Relaxed crystal structures

YPd2Be2 (I4/mmm), relaxed in r2SCAN:
{"group": "I4/mmm", "cell": {"a": 3.962, "c": 9.607}, "sites": [["Y", "2a", 0, 0, 0], ["Pd", "4d", 0, 0.5, 0.25], ["Be", "4e", 0, 0, 0.3779]]}

VPd2Be2 (P4mm), relaxed in r2SCAN:
{"group": "P4mm", "cell": {"a": 2.834, "c": 14.629}, "sites": [["Be", "1a", 0, 0, 0], ["Pd", "1b", 0.5, 0.5, 0.0917], ["Be", "1a", 0, 0, 0.1868], ["Pd", "1b", 0.5, 0.5, 0.2833], ["Be", "1a", 0, 0, 0.3793], ["Pd", "1b", 0.5, 0.5, 0.4742], ["Be", "1a", 0, 0, 0.5722], ["Pd", "1b", 0.5, 0.5, 0.6667], ["V", "1a", 0, 0, 0.795], ["V", "1b", 0.5, 0.5, 0.8989]]}

RhPd2Be2 (I4/mmm), relaxed in r2SCAN:
{"group": "I4/mmm", "cell": {"a": 2.775, "c": 15.156}, "sites": [["Rh", "2a", 0, 0, 0], ["Pd", "4e", 0, 0, 0.1822], ["Be", "4e", 0, 0, 0.4123]]}

NiPd2Be2 (I4/mmm), relaxed in r2SCAN:
{"group": "I4/mmm", "cell": {"a": 2.704, "c": 14.953}, "sites": [["Ni", "2a", 0, 0, 0], ["Pd", "4e", 0, 0, 0.1784], ["Be", "4e", 0, 0, 0.4152]]}

CoPd2Be2 (I4/mmm), relaxed in r2SCAN:
{"group": "I4/mmm", "cell": {"a": 2.713, "c": 14.805}, "sites": [["Co", "2a", 0, 0, 0], ["Pd", "4e", 0, 0, 0.1785], ["Be", "4e", 0, 0, 0.4197]]}

RuPd2Be2 (I4/mmm), relaxed in r2SCAN:
{"group": "I4/mmm", "cell": {"a": 2.761, "c": 15.369}, "sites": [["Ru", "2a", 0, 0, 0], ["Pd", "4e", 0, 0, 0.1823], ["Be", "4e", 0, 0, 0.4082]]}

TiRh2Pd2 (Cmmm), relaxed in r2SCAN:
{"group": "Cmmm", "cell": {"a": 3.841, "b": 19.387, "c": 3.852}, "sites": [["Rh", "2b", 0.5, 0, 0], ["Rh", "2d", 0, 0, 0.5], ["Ti", "4i", 0, 0.0953, 0], ["Rh", "4j", 0, 0.4015, 0.5], ["Pd", "4i", 0, 0.3037, 0], ["Pd", "4j", 0, 0.1974, 0.5]]}

VRh2Pd2 (Cmmm), relaxed in r2SCAN:
{"group": "Cmmm", "cell": {"a": 3.81, "b": 19.244, "c": 3.813}, "sites": [["Rh", "2b", 0.5, 0, 0], ["Rh", "2d", 0, 0, 0.5], ["V", "4i", 0, 0.0964, 0], ["Rh", "4j", 0, 0.4029, 0.5], ["Pd", "4i", 0, 0.3052, 0], ["Pd", "4j", 0, 0.1962, 0.5]]}
